Relaxed surfaces of In2TeSe (P-6m2)

Miller indices refer to the conventional cell with roughly a = 4.3 Å, c = 18.5 Å. A slab's termination, or an adsorbate's site, needn't be the most stable one. Unless it was free, the lattice is the bulk crystal's, which may come from another functional.

A (0001) slab (4 In, 2 Se and 2 Te atoms), relaxed in r2SCAN+rVV10:
8
Lattice="4.1694 0 0 -2.0847 3.6108 0 0 0 28.8189" pbc="T T F"
In 0 0 7.26
Te 2.085 1.204 8.745
Se 0 0 11.823
In 0 2.407 13.011
In 0 2.407 15.808
Se 0 0 16.996
Te 2.085 1.204 20.074
In 0 0 21.559

A (0001) slab (12 In, 6 Se and 6 Te atoms), relaxed in r2SCAN+rVV10 with the first 12 atoms held:
24
Lattice="0 7.2217 0 -6.2542 3.6108 0 0 0 28.8189" pbc="T T F"
In 0 0 6.01
In -2.085 3.611 6.01
In -4.169 7.222 6.01
Te -2.085 1.204 7.495
Te -4.169 4.814 7.495
Te 0 4.814 7.495
Se 0 0 10.573
Se -2.085 3.611 10.573
Se -4.169 7.222 10.573
In -4.169 2.407 11.761
In 0 2.407 11.761
In -2.085 6.018 11.761
In -4.176 2.468 14.573
In -6.252 5.989 14.568
In -2.078 6.079 14.573
Se -2.023 3.663 15.844
Se 0 7.213 15.771
Se -4.226 7.275 15.844
In -1.936 3.599 18.696
In -4.302 7.209 18.701
Te -4.527 4.447 18.937
Te -1.714 8.057 18.945
Te -6.246 8.276 20.367
In -6.238 4.102 21.521
